Relaxed structures from a DFT study of interstitial O at the metastable form of the coincidence interface of Si-terminated NiSi2(111) with O-terminated α-quartz SiO2(0001)

They can include metastable forms and reference structures, such as a clean host or a free molecule. Learned potentials proposed many of the starting structures, and made any amorphous part.

A periodic cell (Ni37O49Si94), relaxed in r2SCAN with the first 33 atoms held:
180
Lattice="9.52 3.2978 0 -7.616 6.5957 0 -0.1649 -0.3403 27.5244" pbc="T T T"
Si -4.725 6.438 22.574
Si 0.007 7.894 22.567
Si -1.216 3.281 22.749
Si 3.422 4.505 22.912
O 3.299 1.285 23.177
O 0.062 6.481 23.345
O -1.65 4.631 23.546
O 7.673 2.518 23.643
O -0.281 2.346 23.702
O 2.869 5.795 23.733
O -5.008 5.403 23.787
O 3.897 3.492 24.135
Si -0.904 5.771 24.498
Si 3.814 1.872 24.638
Si 0.181 2.374 25.287
Si 2.185 5.782 25.254
Si 0.182 8.958 25.283
Si -5.48 5.61 25.359
Si 5.989 5.664 25.499
Ni -1.783 7.681 25.869
Ni 2.107 1.283 26.104
Ni 4.049 4.513 26.11
Ni 0.314 4.602 26.08
Ni -1.708 1.211 26.214
Ni 2.094 7.889 26.163
Ni -3.618 4.494 26.277
Si 0.221 0.179 26.719
Si 5.904 3.304 26.705
Si 3.986 6.716 26.737
Si 2.149 3.438 26.804
Si -1.619 3.474 26.782
Si -3.626 6.698 26.785
Si 0.19 6.78 26.765
Si -1.532 8.122 0.689
Si 2.316 1.58 0.826
Si 4.218 4.808 0.813
Si 0.442 4.874 0.816
Si -1.49 1.569 0.893
Si -3.353 4.891 0.931
Si 2.307 8.171 0.863
Ni 6.128 3.71 1.603
Ni 4.236 7.026 1.608
Ni 0.388 7.073 1.644
Ni 0.415 0.478 1.671
Ni -1.446 3.766 1.684
Ni 2.33 3.763 1.693
Ni -3.399 7.081 1.681
Si 0.439 2.661 2.417
Si 4.229 2.659 2.405
Si -5.3 5.95 2.368
Si 6.148 5.928 2.355
Si -1.486 5.975 2.401
Si 2.305 5.971 2.363
Si 0.418 9.254 2.382
Si 6.142 3.728 3.921
Si 4.236 7.039 3.93
Si 0.414 7.056 3.944
Si 0.428 0.463 3.974
Si 2.346 3.748 3.976
Si -1.457 3.755 3.974
Si -3.377 7.058 3.968
Ni -5.283 5.94 4.72
Ni 6.152 5.926 4.688
Ni -1.476 5.956 4.746
Ni 2.32 5.961 4.706
Ni 0.428 9.245 4.729
Ni 4.255 2.646 4.753
Ni 0.448 2.659 4.764
Si -1.46 1.546 5.49
Si 2.352 1.543 5.511
Si -3.373 4.831 5.467
Si 0.43 4.863 5.512
Si 4.231 4.85 5.451
Si -1.464 8.146 5.531
Si 2.333 8.147 5.491
Si 2.327 5.947 7.049
Si 6.16 5.912 7.028
Si 0.463 2.647 7.091
Si 4.264 2.619 7.087
Si -5.26 5.948 7.071
Si -1.472 5.96 7.081
Si 0.454 9.221 7.074
Ni 4.229 4.825 7.731
Ni -1.438 1.525 7.789
Ni 2.369 1.543 7.821
Ni -3.364 4.812 7.766
Ni 0.43 4.871 7.825
Ni 2.361 8.134 7.798
Ni -1.447 8.135 7.86
Si 4.257 7.005 8.526
Si 0.494 0.432 8.621
Si -1.46 3.726 8.56
Si 2.338 3.734 8.613
Si 6.148 3.749 8.575
Si -3.353 7.017 8.626
Si 0.454 7.079 8.667
Si -1.374 1.508 10.142
Si 4.21 4.729 10.09
Si -3.361 4.779 10.162
Si 0.408 4.937 10.201
Si 2.414 8.159 10.221
Si 2.491 1.57 10.385
Si -1.502 8.202 10.406
Ni 4.271 6.937 10.722
Ni -1.445 3.72 10.802
Ni 6.218 3.856 10.797
Ni 0.554 0.434 10.868
Ni 2.216 3.84 10.864
Ni -3.303 6.892 10.857
Ni 0.497 7.168 10.931
Ni 4.233 2.688 11.447
Si 0.463 2.611 11.639
Si 8.075 2.79 11.741
Si -5.173 5.829 11.692
Si 6.203 5.94 11.693
Si -1.36 5.972 11.693
Si 2.295 6.003 11.661
Ni 4.168 5.068 12.434
Si -1.352 3.047 13.099
O -4.98 5.13 13.177
Si 3.75 3.041 13.601
Si 8.073 4.034 13.788
Si 4.102 6.945 13.821
Si -0.939 5.227 13.905
O 2.319 3.098 14.426
O 4.61 1.946 14.491
O -0.158 0.102 14.574
O 0.544 5.092 14.592
O 2.751 7.423 14.634
O 6.8 4.214 14.822
O -1.842 6.142 14.874
O 5.269 6.574 14.91
Si 1.415 3.995 15.431
Si 2.094 8.661 15.446
Si -2.683 7.348 15.548
Si 6.095 5.416 15.684
O 0.674 8.148 16.01
O -4.025 6.659 16.109
O 0.396 3.022 16.258
O -2.253 2.95 16.421
O 2.402 4.788 16.442
O 5.072 4.64 16.654
O -6.464 5.825 16.652
O -1.817 7.94 16.784
Si -0.891 3.148 17.258
Si -5.016 6.162 17.274
Si -0.301 8.199 17.289
Si 3.666 4.623 17.446
O -0.822 4.623 17.901
O 7.399 3.027 18.041
O -4.484 4.824 18.041
O 3.548 3.2 18.181
O 2.437 0.766 18.332
O 0.188 7.041 18.303
O -0.915 2.044 18.427
O 3.673 5.849 18.485
Si -0.323 5.689 19.009
Si 3.015 2.025 19.147
Si 4.302 7.179 19.149
Si 7.903 4.079 19.156
O 3.088 8.022 19.774
O 0.912 5.088 19.878
O -1.61 6.063 19.901
O 1.759 2.58 19.99
O -0.48 0.165 20.096
O 4.266 1.546 20.052
O 6.617 4.488 20.059
O -4.171 3.449 20.304
Si 1.135 3.795 20.841
Si -2.442 7.063 20.846
Si 2.331 8.963 20.828
Si 5.894 5.465 21.131
O -0.344 3.486 21.405
O -3.438 6.07 21.665
O -6.087 6.465 21.705
O -1.382 7.935 21.725
O 1.335 8.007 21.668
O 4.643 4.766 21.895
O 2.153 4.008 22.068
O -2.588 2.576 22.292

A slab (Ni37O49Si94, net moment 3.8 μB), relaxed in r2SCAN with the first 33 atoms held:
180
Lattice="9.52 3.2978 0 -7.616 6.5957 0 0 0 39.92" pbc="T T F"
Si -4.725 6.438 15.118
Si 0.007 7.894 15.111
Si -1.216 3.281 15.294
Si 3.422 4.505 15.457
O 3.299 1.285 15.722
O 0.062 6.481 15.89
O -1.65 4.631 16.091
O -0.281 2.346 16.247
O 0.057 9.114 16.187
O -5.008 5.403 16.331
O 2.869 5.795 16.277
O 3.897 3.492 16.68
Si -0.904 5.771 17.042
Si 3.814 1.872 17.183
Si 0.181 2.374 17.831
Si 2.185 5.782 17.799
Si 0.182 8.958 17.827
Si -5.48 5.61 17.904
Si 5.989 5.664 18.043
Ni -1.783 7.681 18.413
Ni 2.107 1.283 18.648
Ni 0.314 4.602 18.624
Ni 4.049 4.513 18.654
Ni 2.094 7.889 18.708
Ni -3.618 4.494 18.822
Ni 7.812 4.509 18.758
Si 5.904 3.304 19.25
Si 0.221 0.179 19.264
Si 2.149 3.438 19.348
Si -1.619 3.474 19.327
Si -3.626 6.698 19.329
Si 3.986 6.716 19.282
Si 0.19 6.78 19.31
O 2.368 9.023 6.498
O -2.161 7.372 6.634
O 0.918 4.118 6.866
O 5.605 5.747 6.884
O 2.716 2.306 7.58
O 7.406 3.977 7.663
O -0.723 0.844 8.047
Si 1.933 9.235 8.041
O 4.071 2.454 8.068
Si 1.758 3.571 8.133
Si -2.755 7.573 8.122
Si 6.478 5.286 8.163
O -3.749 6.403 8.602
O 0.891 8.162 8.633
O -2.022 3.09 8.764
O 2.732 4.645 8.853
O -6.349 6.037 9.072
O 0.668 3.001 9.192
O 5.406 4.818 9.289
O -1.66 7.822 9.288
Si -4.89 6.227 9.723
Si -0.812 3.176 9.828
Si -0.181 8.154 9.83
Si 3.929 4.665 9.936
O -0.832 4.639 10.508
O 7.407 2.966 10.629
O -4.494 4.936 10.627
O 2.664 0.95 10.655
O 3.831 3.348 10.869
O 3.706 5.945 10.897
O 0.284 7.016 10.876
O -1.08 2.081 10.986
Si 3.14 2.12 11.643
Si -0.283 5.693 11.583
Si 7.878 4.06 11.707
Si 4.319 7.214 11.66
O 3.107 8 12.365
O 1.821 2.611 12.457
O 0.936 5.096 12.48
O -1.554 6.093 12.496
O 4.263 1.534 12.648
O 9.085 3.493 12.61
O 6.618 4.405 12.681
O 5.373 6.717 12.799
Si 1.166 3.765 13.372
Si -2.433 7.061 13.414
Si 2.334 8.977 13.363
Si 5.897 5.459 13.666
O -0.311 3.441 13.963
O -3.43 6.055 14.233
O 1.319 8.035 14.206
O -6.096 6.474 14.271
O -1.41 7.941 14.334
O 4.644 4.796 14.465
O 2.167 3.958 14.629
O -2.599 2.599 14.845
Si -1.714 7.781 20.762
Si 2.131 1.242 20.897
Si 0.26 4.536 20.886
Si 4.038 4.472 20.884
Si 2.122 7.831 20.937
Si -3.539 4.548 21.003
Si 7.846 4.53 20.963
Ni 0.227 0.138 21.742
Ni -1.635 3.43 21.749
Ni 5.942 3.375 21.674
Ni -3.591 6.74 21.745
Ni 0.201 6.738 21.717
Ni 4.046 6.692 21.683
Ni 2.144 3.43 21.761
Si -5.488 5.614 22.443
Si 2.115 5.635 22.432
Si 5.958 5.596 22.418
Si 0.25 2.327 22.474
Si 4.039 2.321 22.462
Si -1.677 5.64 22.462
Si 0.227 8.921 22.455
Si 0.226 0.133 24.05
Si -1.66 3.432 24.038
Si 2.143 3.426 24.045
Si 5.936 3.407 23.992
Si -3.581 6.726 24.034
Si 0.212 6.737 24.021
Si 4.032 6.715 24.008
Ni 0.243 2.334 24.818
Ni 4.047 2.316 24.81
Ni -5.481 5.612 24.801
Ni -1.682 5.636 24.803
Ni 2.112 5.638 24.784
Ni 5.944 5.608 24.751
Ni 0.216 8.929 24.81
Si 4.027 4.524 25.512
Si 2.142 1.223 25.575
Si -3.57 4.507 25.557
Si 0.215 4.535 25.57
Si 7.849 4.535 25.565
Si -1.679 7.821 25.601
Si 2.123 7.828 25.565
Si 0.241 2.337 27.145
Si 4.045 2.298 27.145
Si -1.686 5.647 27.137
Si 2.107 5.632 27.125
Si 5.937 5.599 27.097
Si -5.465 5.612 27.15
Si 0.228 8.928 27.153
Ni 4.009 4.494 27.788
Ni 2.139 1.224 27.888
Ni -3.546 4.488 27.868
Ni 7.86 4.543 27.873
Ni 0.191 4.551 27.882
Ni -1.675 7.822 27.938
Ni 2.132 7.829 27.866
Si 4.034 6.688 28.621
Si 0.247 0.117 28.693
Si 2.096 3.443 28.673
Si 5.935 3.45 28.665
Si -3.584 6.688 28.697
Si 0.236 6.757 28.727
Si -1.664 3.415 28.756
Si 4.019 4.438 30.13
Si 7.921 4.521 30.23
Si 0.173 4.657 30.244
Si 2.237 1.288 30.291
Si -3.531 4.431 30.27
Si 2.164 7.811 30.282
Si -1.746 7.889 30.407
Ni 4.114 6.658 30.82
Ni 6.032 3.539 30.901
Ni 1.957 3.588 30.935
Ni -3.626 6.551 30.944
Ni 0.336 0.133 30.951
Ni 0.231 6.819 31.002
Ni -1.583 3.4 31.099
Ni 4.002 2.351 31.299
Si -1.72 5.735 31.728
Si -5.492 5.479 31.808
Si 0.235 9.012 31.797
Si 0.345 2.221 31.869
Si 5.89 5.584 31.948
Ni 3.759 4.644 32.351
Si 1.622 5.546 32.416
Si 2.651 2.72 33.024
Si 3.655 6.774 33.186
Si -1.663 2.306 33.347
Si -0.198 0.232 33.382
Si -0.94 4.494 33.486
O 0.65 4.866 33.645

A slab (Ni37O49Si94, net moment 3.8 μB), relaxed in r2SCAN with the first 33 atoms held:
180
Lattice="9.52 3.2978 0 -7.616 6.5957 0 0 0 39.92" pbc="T T F"
Si -4.725 6.438 15.118
Si 0.007 7.894 15.111
Si -1.216 3.281 15.294
Si 3.422 4.505 15.457
O 3.299 1.285 15.722
O 0.062 6.481 15.89
O -1.65 4.631 16.091
O -0.281 2.346 16.247
O 0.057 9.114 16.187
O -5.008 5.403 16.331
O 2.869 5.795 16.277
O 3.897 3.492 16.68
Si -0.904 5.771 17.042
Si 3.814 1.872 17.183
Si 0.181 2.374 17.831
Si 2.185 5.782 17.799
Si 0.182 8.958 17.827
Si -5.48 5.61 17.904
Si 5.989 5.664 18.043
Ni -1.783 7.681 18.413
Ni 2.107 1.283 18.648
Ni 0.314 4.602 18.624
Ni 4.049 4.513 18.654
Ni 2.094 7.889 18.708
Ni -3.618 4.494 18.822
Ni 7.812 4.509 18.758
Si 5.904 3.304 19.25
Si 0.221 0.179 19.264
Si 2.149 3.438 19.348
Si -1.619 3.474 19.327
Si -3.626 6.698 19.329
Si 3.986 6.716 19.282
Si 0.19 6.78 19.31
O 2.369 9.025 6.498
O -2.164 7.373 6.633
O 0.918 4.119 6.866
O 5.606 5.748 6.883
O 2.715 2.307 7.579
O 7.406 3.978 7.663
O -0.724 0.845 8.047
Si 1.933 9.236 8.04
O 4.07 2.455 8.068
Si 1.758 3.573 8.132
Si -2.756 7.574 8.122
Si 6.478 5.287 8.163
O -3.75 6.403 8.603
O 0.89 8.164 8.631
O -2.022 3.091 8.764
O 2.732 4.646 8.853
O -6.35 6.037 9.072
O 0.668 3.002 9.191
O 5.405 4.818 9.288
O -1.66 7.823 9.287
Si -4.891 6.227 9.724
Si -0.812 3.176 9.828
Si -0.181 8.154 9.829
Si 3.929 4.665 9.935
O -0.832 4.638 10.509
O 7.407 2.966 10.629
O -4.494 4.935 10.626
O 2.664 0.95 10.656
O 3.831 3.347 10.868
O 3.706 5.944 10.898
O 0.284 7.015 10.874
O -1.079 2.08 10.985
Si 3.14 2.12 11.643
Si -0.284 5.694 11.583
Si 7.877 4.06 11.707
Si 4.319 7.214 11.66
O 3.106 8 12.365
O 1.821 2.613 12.456
O 0.936 5.098 12.481
O -1.555 6.095 12.495
O 4.262 1.536 12.649
O 9.084 3.493 12.611
O 6.617 4.407 12.68
O 5.372 6.718 12.8
Si 1.165 3.767 13.372
Si -2.433 7.061 13.414
Si 2.334 8.977 13.363
Si 5.897 5.46 13.666
O -0.311 3.442 13.963
O -3.429 6.056 14.233
O 1.319 8.035 14.207
O -6.096 6.474 14.271
O -1.41 7.941 14.333
O 4.643 4.796 14.465
O 2.167 3.958 14.629
O -2.599 2.599 14.845
Si -1.713 7.782 20.763
Si 2.13 1.247 20.896
Si 0.259 4.538 20.886
Si 4.04 4.473 20.884
Si 2.124 7.831 20.935
Si 7.846 4.53 20.963
Si -3.538 4.552 21.002
Ni 0.229 0.139 21.739
Ni -1.635 3.43 21.748
Ni 5.944 3.376 21.68
Ni -3.594 6.745 21.746
Ni 0.202 6.739 21.718
Ni 4.051 6.692 21.682
Ni 2.144 3.435 21.764
Si -5.488 5.614 22.442
Si 2.118 5.64 22.434
Si 5.96 5.598 22.425
Si 0.25 2.327 22.471
Si 4.038 2.326 22.466
Si -1.679 5.642 22.455
Si 0.23 8.923 22.457
Si 0.231 0.132 24.044
Si -1.66 3.432 24.036
Si 2.145 3.432 24.048
Si 5.94 3.408 23.998
Si -3.585 6.734 24.034
Si 0.215 6.739 24.021
Si 4.039 6.715 24.007
Ni 0.245 2.333 24.811
Ni 4.044 2.324 24.818
Ni -5.481 5.608 24.802
Ni -1.688 5.64 24.79
Ni 2.119 5.649 24.786
Ni 5.949 5.608 24.765
Ni 0.223 8.93 24.812
Si 0.215 4.539 25.544
Si 4.028 4.53 25.522
Si 2.14 1.219 25.571
Si -3.569 4.509 25.559
Si 7.858 4.533 25.573
Si -1.676 7.825 25.59
Si 2.126 7.835 25.578
Si 0.25 2.333 27.137
Si 4.043 2.304 27.15
Si 2.12 5.644 27.126
Si 5.943 5.598 27.109
Si -1.688 5.652 27.12
Si -5.459 5.606 27.153
Si 0.241 8.928 27.153
Ni 4.014 4.5 27.808
Ni 0.197 4.561 27.834
Ni 2.143 1.212 27.885
Ni -3.538 4.487 27.88
Ni 7.88 4.537 27.888
Ni -1.669 7.826 27.917
Ni 2.142 7.836 27.895
Si 2.095 3.436 28.631
Si 5.938 3.443 28.641
Si 4.037 6.684 28.631
Si 0.269 0.113 28.746
Si -1.65 3.412 28.735
Si -3.572 6.697 28.684
Si 0.237 6.762 28.714
Si 4.013 4.421 30.192
Si 7.941 4.499 30.233
Si 0.165 4.637 30.16
Si 2.222 1.253 30.313
Si -3.524 4.434 30.271
Si 2.148 7.787 30.335
Si -1.768 7.877 30.391
Ni 1.927 3.497 30.858
Ni 6.03 3.509 30.862
Ni -3.621 6.556 30.925
Ni 4.109 6.655 30.854
Ni -7.281 6.705 31.028
Ni 0.195 6.801 30.986
Ni -1.556 3.392 31.076
Ni 3.983 2.355 31.367
Si -5.452 5.509 31.789
Si 5.946 5.56 31.786
Si -1.747 5.726 31.782
Si 0.203 8.982 31.792
Si 0.316 2.202 31.957
Si 1.366 5.319 32.29
Ni 3.473 4.674 32.436
Si 2.534 2.684 33.035
Si 4.096 6.586 33.145
Si -0.711 4.343 33.295
Si -1.762 2.293 33.361
Si 9.132 3.54 33.444
O -5.448 4.923 33.408

A slab (Ni37O49Si94, net moment 3.8 μB), relaxed in r2SCAN with the first 33 atoms held:
180
Lattice="9.52 3.2978 0 -7.616 6.5957 0 0 0 39.92" pbc="T T F"
Si -4.725 6.438 15.118
Si 0.007 7.894 15.111
Si -1.216 3.281 15.294
Si 3.422 4.505 15.457
O 3.299 1.285 15.722
O 0.062 6.481 15.89
O -1.65 4.631 16.091
O -0.281 2.346 16.247
O 0.057 9.114 16.187
O -5.008 5.403 16.331
O 2.869 5.795 16.277
O 3.897 3.492 16.68
Si -0.904 5.771 17.042
Si 3.814 1.872 17.183
Si 0.181 2.374 17.831
Si 2.185 5.782 17.799
Si 0.182 8.958 17.827
Si -5.48 5.61 17.904
Si 5.989 5.664 18.043
Ni -1.783 7.681 18.413
Ni 2.107 1.283 18.648
Ni 0.314 4.602 18.624
Ni 4.049 4.513 18.654
Ni 2.094 7.889 18.708
Ni -3.618 4.494 18.822
Ni 7.812 4.509 18.758
Si 5.904 3.304 19.25
Si 0.221 0.179 19.264
Si 2.149 3.438 19.348
Si -1.619 3.474 19.327
Si -3.626 6.698 19.329
Si 3.986 6.716 19.282
Si 0.19 6.78 19.31
O 2.366 9.021 6.498
O -2.158 7.375 6.635
O 0.922 4.119 6.864
O 5.605 5.745 6.885
O 2.718 2.308 7.58
O 7.406 3.976 7.666
O -0.723 0.844 8.048
Si 1.934 9.234 8.041
O 4.072 2.455 8.069
Si 1.76 3.573 8.132
Si -2.753 7.575 8.123
Si 6.479 5.286 8.164
O -3.747 6.403 8.602
O 0.893 8.162 8.636
O -2.022 3.09 8.764
O 2.733 4.646 8.853
O -6.347 6.037 9.069
O 0.669 3.003 9.19
O 5.406 4.818 9.291
O -1.659 7.824 9.29
Si -4.888 6.229 9.722
Si -0.811 3.177 9.826
Si -0.18 8.155 9.833
Si 3.929 4.667 9.937
O -0.831 4.64 10.506
O 7.41 2.967 10.631
O -4.492 4.938 10.627
O 2.664 0.953 10.651
O 3.83 3.351 10.872
O 3.706 5.948 10.897
O 0.283 7.017 10.879
O -1.076 2.082 10.985
Si 3.141 2.12 11.642
Si -0.282 5.692 11.584
Si 7.877 4.064 11.708
Si 4.316 7.218 11.66
O 3.101 8.008 12.358
O 1.823 2.607 12.459
O 0.939 5.093 12.478
O -1.552 6.089 12.5
O 4.266 1.531 12.644
O 9.078 3.498 12.62
O 6.613 4.414 12.674
O 5.365 6.723 12.804
Si 1.166 3.764 13.372
Si -2.432 7.059 13.414
Si 2.332 8.979 13.363
Si 5.894 5.464 13.666
O -0.31 3.441 13.964
O -3.429 6.056 14.233
O 1.32 8.034 14.207
O -6.095 6.473 14.27
O -1.409 7.942 14.332
O 4.644 4.796 14.465
O 2.167 3.958 14.629
O -2.599 2.6 14.844
Si -1.714 7.783 20.763
Si 2.129 1.246 20.896
Si 0.259 4.54 20.886
Si 4.04 4.473 20.884
Si 2.123 7.83 20.935
Si 7.847 4.529 20.964
Si -3.537 4.551 21.002
Ni 0.229 0.136 21.74
Ni -1.633 3.429 21.749
Ni 5.943 3.377 21.681
Ni -3.594 6.744 21.743
Ni 0.2 6.741 21.72
Ni 4.052 6.693 21.682
Ni 2.143 3.435 21.76
Si -5.487 5.614 22.446
Si 2.118 5.64 22.431
Si 5.96 5.598 22.424
Si 0.251 2.325 22.47
Si 4.036 2.325 22.464
Si -1.68 5.642 22.457
Si 0.229 8.923 22.46
Si 0.227 0.128 24.047
Si -1.66 3.433 24.037
Si 2.14 3.433 24.044
Si 5.938 3.411 23.999
Si -3.588 6.734 24.032
Si 0.208 6.74 24.024
Si 4.038 6.719 24.006
Ni 0.244 2.326 24.807
Ni 4.039 2.326 24.812
Ni -5.479 5.612 24.81
Ni -1.694 5.638 24.793
Ni 2.116 5.65 24.781
Ni 5.951 5.614 24.76
Ni 0.217 8.931 24.819
Si 0.213 4.535 25.535
Si 4.031 4.534 25.512
Si 2.141 1.222 25.582
Si -3.57 4.511 25.576
Si 7.853 4.537 25.575
Si -1.683 7.825 25.593
Si 2.127 7.835 25.574
Si 0.244 2.33 27.137
Si 4.042 2.309 27.148
Si -1.697 5.649 27.128
Si 2.117 5.645 27.119
Si 5.943 5.612 27.108
Si -5.459 5.614 27.166
Si 0.233 8.929 27.16
Ni 4.019 4.512 27.787
Ni 0.189 4.552 27.815
Ni 2.145 1.225 27.901
Ni -3.545 4.492 27.906
Ni 7.868 4.544 27.887
Ni -1.683 7.826 27.919
Ni 2.139 7.836 27.886
Si 5.935 3.448 28.645
Si 2.096 3.458 28.629
Si 0.258 0.124 28.729
Si -3.58 6.699 28.723
Si 4.03 6.694 28.656
Si 0.232 6.753 28.679
Si -1.648 3.424 28.759
Si 4.031 4.443 30.141
Si 7.93 4.525 30.248
Si 0.191 4.653 30.16
Si 2.246 1.282 30.33
Si -3.524 4.424 30.331
Si 2.162 7.804 30.309
Si -1.764 7.868 30.393
Ni 6.032 3.505 30.871
Ni 1.985 3.578 30.85
Ni 4.096 6.659 30.872
Ni 0.206 6.792 30.93
Ni 0.346 0.138 30.994
Ni -3.616 6.553 30.976
Ni -1.515 3.411 31.1
Ni 3.994 2.364 31.365
Si 5.952 5.546 31.847
Si -1.708 5.733 31.792
Si 0.23 8.984 31.782
Si -5.469 5.505 31.868
Si 0.38 2.236 31.954
Ni 3.721 4.73 32.367
Si 1.459 5.54 32.491
Si 2.554 2.884 33.034
Si -0.632 4.374 33.303
Si 3.581 6.843 33.265
Si -1.707 2.319 33.381
Si 9.229 3.528 33.415
O 1.926 6.758 33.578
